Relaxed structures: In0.5625Ga0.4375As/In0.0625Al0.6875Ga0.25As0.5Sb0.5 on In0.625Al0.375As(001)

Each layer is strained to the substrate's lattice, and an alloy is one quasirandom cell.

Bulk In0.0625Al0.6875Ga0.25As0.5Sb0.5, strained in its (001) plane (11 Al, 8 As, 4 Ga, 1 In and 8 Sb atoms), relaxed in r2SCAN+rVV10:
32
Lattice="8.3835 0 0 0 8.3835 0 0 0 11.8469" pbc="T T T"
Ga 4.2 4.062 0.653
Al 4.084 0.128 0.768
Al 8.372 4.178 0.753
Al 0.122 0.028 0.887
As 2.142 0.046 2.3
Sb 6.256 0.04 2.293
Sb 6.245 4.142 2.294
Sb 2.136 4.166 2.273
Ga 2.204 6.387 3.711
Al 2.11 1.997 3.821
Al 6.153 6.285 3.823
Al 6.284 2.086 3.926
As 0.026 2.052 5.212
As 4.173 2.064 5.218
Sb 0.033 6.303 5.234
As 4.145 6.319 5.252
Al 4.188 0.025 6.639
Ga 0.096 4.061 6.636
Ga 4.111 4.17 6.551
Al 8.381 0.121 6.741
As 2.13 0.129 8.009
As 2.135 4.058 8.009
As 6.249 0.05 8.068
Sb 6.265 4.165 8.095
In 2.099 6.282 9.401
Al 2.21 2.088 9.505
Al 6.279 6.426 9.5
Al 6.168 1.979 9.622
Sb 0.037 2.059 11.042
As 4.149 2.051 11.049
Sb 4.236 6.314 11.137
Sb 8.332 6.339 11.127

A superlattice of the two layers (17 Al, 36 As, 17 Ga, 14 In and 12 Sb atoms), relaxed in r2SCAN:
96
Lattice="8.3835 0 0 0 8.3835 0 0 0 35.3502" pbc="T T T"
In 0.007 4.145 0.747
Ga 4.18 4.211 0.705
In 8.365 0.038 0.844
In 4.203 8.372 0.783
As 6.184 4.183 2.199
As 2.199 4.262 2.177
As 6.266 0.016 2.412
As 2.109 8.299 2.353
In 2.126 2.148 3.739
Ga 6.246 2.164 3.689
Ga 2.112 6.223 3.665
Ga 6.268 6.226 3.65
As 4.197 6.187 5.034
As 8.375 6.176 5.005
As 8.259 2.202 5.123
As 4.31 2.192 5.187
Ga 4.228 4.236 6.542
Ga 8.343 4.227 6.525
In 8.335 8.344 6.544
In 4.231 8.335 6.559
As 2.093 4.199 7.836
As 2.099 0.006 8.048
As 6.288 4.301 7.955
As 6.275 8.276 8.169
In 2.12 2.171 9.516
In 6.273 2.16 9.519
In 2.118 6.224 9.511
Ga 6.275 6.223 9.511
As 8.276 6.249 10.917
As 0.004 2.115 11.046
As 4.309 6.162 11.008
As 4.2 2.219 11.13
In 4.236 8.345 12.501
In 8.34 8.329 12.506
Ga 4.248 4.23 12.563
In 8.337 4.229 12.566
As 2.196 4.314 13.943
As 2.098 8.256 13.998
As 6.2 4.198 14.117
As 6.285 8.379 14.135
In 2.101 2.11 15.376
Ga 2.129 6.268 15.437
Ga 6.275 2.087 15.481
Ga 6.266 6.297 15.495
As 0.03 6.293 16.816
As 4.25 2.074 16.89
As 8.32 2.091 16.892
As 4.173 6.299 16.867
Ga 4.202 4.182 18.195
Al 8.379 4.216 18.177
Al 0.087 8.363 18.24
Al 4.116 0.003 18.252
As 2.106 0.019 19.701
Sb 2.106 4.181 19.749
Sb 6.283 4.199 19.769
Sb 6.288 8.365 19.751
Al 2.1 1.977 21.242
Ga 2.168 6.398 21.178
Al 6.29 2.082 21.331
Al 6.173 6.289 21.341
As 4.175 2.055 22.639
As 0.021 2.044 22.652
Sb 0.038 6.308 22.741
As 4.128 6.324 22.708
Ga 4.109 4.161 23.999
Al 4.185 0.032 24.091
Ga 0.096 4.046 24.098
Al 8.381 0.133 24.209
As 2.131 0.134 25.469
As 6.245 0.056 25.529
As 2.136 4.054 25.47
Sb 6.264 4.166 25.558
In 2.096 6.283 26.867
Al 2.205 2.087 26.965
Al 6.28 6.434 26.967
Al 6.171 1.978 27.084
As 4.145 2.047 28.496
Sb 0.039 2.051 28.515
Sb 4.237 6.318 28.603
Sb 8.332 6.358 28.609
Ga 4.202 4.049 29.946
Al 4.078 0.14 30.076
Al 8.37 4.178 30.059
Al 0.13 0.042 30.243
Sb 6.229 0.076 31.616
Sb 6.24 4.118 31.59
Sb 2.143 4.155 31.567
As 2.172 0.06 31.659
Ga 2.248 6.357 33.024
Al 6.119 6.281 33.073
Al 2.13 2.033 33.182
Al 6.268 2.102 33.29
Sb 0.005 6.316 34.408
As 0.032 2.059 34.527
As 4.17 2.169 34.63
As 4.184 6.226 34.576
